Relaxed structures: Ag(001) on WO3(−101) (monoclinic tungsten trioxide structure)

The metal film is strained to fit the substrate, and the learned potential PET-MAD placed it. DFT then relaxed the substrate's upper half and the film's two nearest planes, with the rest of the film rigid.

The substrate's slab alone (96 O and 32 W atoms), relaxed in r2SCAN+rVV10:
128
Lattice="-7.6194 7.4324 0 -7.6194 -7.4324 0 0 0 35.1384" pbc="T T F"
O -10.736 -3.789 5.501
O -11.168 0.102 5.5
O -3.549 0.102 5.5
O -10.736 3.643 5.501
W -10.818 -3.649 7.18
W -11.04 0.087 7.182
W -3.421 0.087 7.182
W -10.818 3.783 7.18
O -10.7 -1.817 7.352
O -3.081 -1.817 7.352
O -11.15 1.896 7.521
O -3.531 1.896 7.521
O -9.154 -3.916 8.002
O -4.948 -3.485 8.006
O -12.684 -0.242 8.013
O -5.064 -0.242 8.013
O -9.255 0.184 7.977
O -1.636 0.184 7.977
O -9.154 3.516 8.002
O -4.948 3.947 8.006
O -7.039 -3.47 9.605
O -14.818 -0.379 9.626
O -7.199 -0.379 9.626
O -13.097 1.789 9.605
O -5.478 1.789 9.605
O -7.039 3.962 9.605
O -9.336 -1.934 9.701
O -9.336 5.498 9.701
W -5.035 -3.921 9.832
W -9.236 -0.148 9.821
W -1.616 -0.148 9.821
W -5.035 3.512 9.832
W -8.735 -3.847 9.886
W -13.09 -0.205 9.907
W -5.47 -0.205 9.907
W -8.735 3.585 9.886
O -10.971 0.192 10.033
O -3.351 0.192 10.033
O -8.686 -5.637 10.076
O -10.899 -4.053 10.058
O -8.686 1.796 10.076
O -10.899 3.38 10.058
O -12.616 -1.916 10.191
O -4.997 -1.916 10.191
O -5.533 -3.999 11.713
O -8.776 -3.454 11.703
O -8.792 -0.272 11.707
O -1.172 -0.272 11.707
O -13.131 0.277 11.705
O -5.512 0.277 11.705
O -5.533 3.433 11.713
O -8.776 3.978 11.703
O -10.969 -3.924 13.229
O -12.62 -1.792 13.18
O -5.001 -1.792 13.18
O -10.873 0.377 13.228
O -3.254 0.377 13.228
O -10.969 3.509 13.229
O -8.666 -5.502 13.272
O -8.666 1.931 13.272
W -5.446 -3.503 13.497
W -8.751 0.16 13.502
W -1.131 0.16 13.502
W -5.446 3.93 13.497
W -9.283 -3.557 13.569
W -12.588 0.214 13.574
W -4.968 0.214 13.574
W -9.283 3.876 13.569
O -7.166 -3.334 13.806
O -9.372 -1.784 13.772
O -14.678 -0.211 13.815
O -7.058 -0.211 13.815
O -7.166 4.099 13.807
O -9.371 5.648 13.772
O -13.039 1.927 13.863
O -5.419 1.927 13.863
O -9.221 -3.978 15.372
O -4.926 -3.427 15.368
O -12.505 -0.259 15.366
O -4.886 -0.258 15.366
O -9.252 0.264 15.364
O -1.634 0.266 15.363
O -9.221 3.455 15.371
O -4.923 4.006 15.367
O -13.04 1.835 16.892
O -5.421 1.836 16.892
O -9.313 -1.83 16.992
O -14.749 -0.269 17.043
O -7.129 -0.27 17.045
O -9.313 5.604 16.991
O -7.072 -3.454 17.055
O -7.07 3.978 17.053
W -4.948 -3.887 17.172
W -8.839 -3.555 17.232
W -5.366 -0.167 17.25
W -9.261 0.167 17.22
W -1.641 0.168 17.219
W -4.949 3.546 17.171
W -8.837 3.877 17.233
W -12.986 -0.167 17.25
O -8.743 -5.556 17.39
O -10.834 -4.035 17.435
O -8.743 1.876 17.39
O -10.833 3.398 17.435
O -12.556 -1.894 17.468
O -4.935 -1.893 17.468
O -10.996 0.321 17.472
O -3.376 0.322 17.472
O -5.348 -3.941 19.058
O -8.792 -3.504 19.105
O -8.877 -0.199 19.077
O -1.257 -0.199 19.078
O -13.068 0.23 19.084
O -5.447 0.233 19.086
O -5.348 3.49 19.061
O -8.789 3.93 19.101
O -6.879 -1.834 19.592
O -6.879 5.598 19.6
O -7.332 -5.548 19.658
O -7.339 1.884 19.657
W -7.007 -3.673 19.887
W -14.824 0.035 19.894
W -7.203 0.034 19.892
W -7.005 3.757 19.888
O -6.878 -3.682 21.566
O -14.918 -0.032 21.577
O -7.295 -0.034 21.574
O -6.874 3.746 21.569

The substrate's slab alone (96 O and 32 W atoms), relaxed in r2SCAN+rVV10:
128
Lattice="-7.6194 7.4324 0 -7.6194 -7.4324 0 0 0 35.1384" pbc="T T F"
O -10.736 -3.789 5.501
O -11.168 0.102 5.5
O -3.549 0.102 5.5
O -10.736 3.643 5.501
W -10.818 -3.649 7.18
W -11.04 0.087 7.182
W -3.421 0.087 7.182
W -10.818 3.783 7.18
O -10.7 -1.817 7.352
O -3.081 -1.817 7.352
O -11.15 1.896 7.521
O -3.531 1.896 7.521
O -9.154 -3.916 8.002
O -4.948 -3.485 8.006
O -12.684 -0.242 8.013
O -5.064 -0.242 8.013
O -9.255 0.184 7.977
O -1.636 0.184 7.977
O -9.154 3.516 8.002
O -4.948 3.947 8.006
O -7.039 -3.47 9.605
O -14.818 -0.379 9.626
O -7.199 -0.379 9.626
O -13.097 1.789 9.605
O -5.478 1.789 9.605
O -7.039 3.962 9.605
O -9.336 -1.934 9.701
O -9.336 5.498 9.701
W -5.035 -3.921 9.832
W -9.236 -0.148 9.821
W -1.616 -0.148 9.821
W -5.035 3.512 9.832
W -8.735 -3.847 9.886
W -13.09 -0.205 9.907
W -5.47 -0.205 9.907
W -8.735 3.585 9.886
O -10.971 0.192 10.033
O -3.351 0.192 10.033
O -8.686 -5.637 10.076
O -10.899 -4.053 10.058
O -8.686 1.796 10.076
O -10.899 3.38 10.058
O -12.616 -1.916 10.191
O -4.997 -1.916 10.191
O -5.533 -3.999 11.713
O -8.776 -3.454 11.703
O -8.792 -0.272 11.707
O -1.172 -0.272 11.707
O -13.131 0.277 11.705
O -5.512 0.277 11.705
O -5.533 3.433 11.713
O -8.776 3.978 11.703
O -10.969 -3.924 13.229
O -12.62 -1.792 13.18
O -5.001 -1.792 13.18
O -10.873 0.377 13.228
O -3.254 0.377 13.228
O -10.969 3.509 13.229
O -8.666 -5.502 13.272
O -8.666 1.931 13.272
W -5.446 -3.503 13.497
W -8.751 0.16 13.502
W -1.131 0.16 13.502
W -5.446 3.93 13.497
W -9.283 -3.557 13.569
W -12.588 0.214 13.574
W -4.968 0.214 13.574
W -9.283 3.876 13.569
O -7.166 -3.334 13.807
O -9.372 -1.783 13.765
O -14.676 -0.211 13.807
O -7.056 -0.211 13.807
O -7.166 4.099 13.807
O -9.372 5.649 13.765
O -13.043 1.924 13.858
O -5.424 1.924 13.858
O -9.231 -3.975 15.368
O -4.917 -3.452 15.368
O -12.506 -0.273 15.361
O -4.887 -0.273 15.361
O -9.239 0.246 15.372
O -1.62 0.246 15.372
O -9.231 3.458 15.368
O -4.917 3.981 15.368
O -13.049 1.796 16.89
O -5.429 1.796 16.89
O -9.356 -1.925 17.011
O -14.75 -0.352 17.025
O -7.13 -0.352 17.025
O -9.356 5.507 17.011
O -7.063 -3.52 17.051
O -7.063 3.912 17.051
W -4.946 -3.931 17.169
W -12.994 -0.214 17.242
W -5.374 -0.214 17.242
W -9.295 -0.138 17.193
W -1.676 -0.138 17.193
W -4.946 3.501 17.169
W -8.798 -3.87 17.253
W -8.798 3.563 17.253
O -8.69 -5.654 17.365
O -10.836 -4.111 17.441
O -8.69 1.778 17.365
O -10.836 3.321 17.441
O -12.542 -1.931 17.462
O -4.923 -1.931 17.462
O -10.99 0.251 17.462
O -3.371 0.251 17.462
O -5.348 -3.955 19.061
O -8.783 -3.54 19.1
O -8.876 -0.197 19.074
O -1.257 -0.197 19.074
O -13.075 0.223 19.069
O -5.455 0.223 19.069
O -5.348 3.477 19.061
O -8.783 3.893 19.1
O -6.886 -1.822 19.554
O -6.886 5.61 19.554
O -7.324 -5.536 19.709
O -7.324 1.896 19.709
W -6.997 -3.632 19.889
W -14.825 0.065 19.891
W -7.206 0.065 19.891
W -6.997 3.8 19.889
O -6.876 -3.622 21.57
O -14.902 -0.064 21.571
O -7.283 -0.064 21.571
O -6.876 3.81 21.57

The strained film alone (52 Ag atoms), relaxed in r2SCAN+rVV10:
52
Lattice="-7.6194 7.4324 0 -7.6194 -7.4324 0 0 0 35.1384" pbc="T T F"
Ag -6.284 -5.599 24.021
Ag -9.8 -3.312 24.021
Ag -6.87 -2.74 24.021
Ag -3.939 -2.168 24.021
Ag -13.317 -1.025 24.021
Ag -10.386 -0.453 24.021
Ag -7.456 0.119 24.021
Ag -4.525 0.69 24.021
Ag -1.595 1.262 24.021
Ag -10.972 2.405 24.021
Ag -8.042 2.977 24.021
Ag -5.111 3.549 24.021
Ag -8.628 5.836 24.021
Ag -8.041 -4.455 25.953
Ag -5.11 -3.883 25.953
Ag -11.558 -2.168 25.953
Ag -8.627 -1.596 25.953
Ag -5.697 -1.024 25.953
Ag -2.766 -0.453 25.953
Ag -15.074 0.119 25.953
Ag -12.144 0.691 25.953
Ag -9.213 1.263 25.953
Ag -6.283 1.834 25.953
Ag -3.352 2.406 25.953
Ag -9.799 4.121 25.953
Ag -6.869 4.693 25.953
Ag -6.28 -5.595 27.935
Ag -9.797 -3.309 27.935
Ag -6.866 -2.737 27.935
Ag -3.936 -2.165 27.935
Ag -13.313 -1.022 27.935
Ag -10.383 -0.45 27.935
Ag -7.452 0.122 27.935
Ag -4.522 0.693 27.935
Ag -1.591 1.265 27.935
Ag -10.969 2.409 27.935
Ag -8.038 2.98 27.935
Ag -5.108 3.552 27.935
Ag -8.624 5.839 27.935
Ag -8.038 -4.452 29.972
Ag -5.108 -3.88 29.972
Ag -11.555 -2.165 29.972
Ag -8.624 -1.593 29.972
Ag -5.694 -1.022 29.972
Ag -2.763 -0.45 29.972
Ag -15.071 0.122 29.972
Ag -12.141 0.693 29.972
Ag -9.21 1.265 29.972
Ag -6.28 1.837 29.972
Ag -3.349 2.409 29.972
Ag -9.797 4.124 29.972
Ag -6.866 4.696 29.972
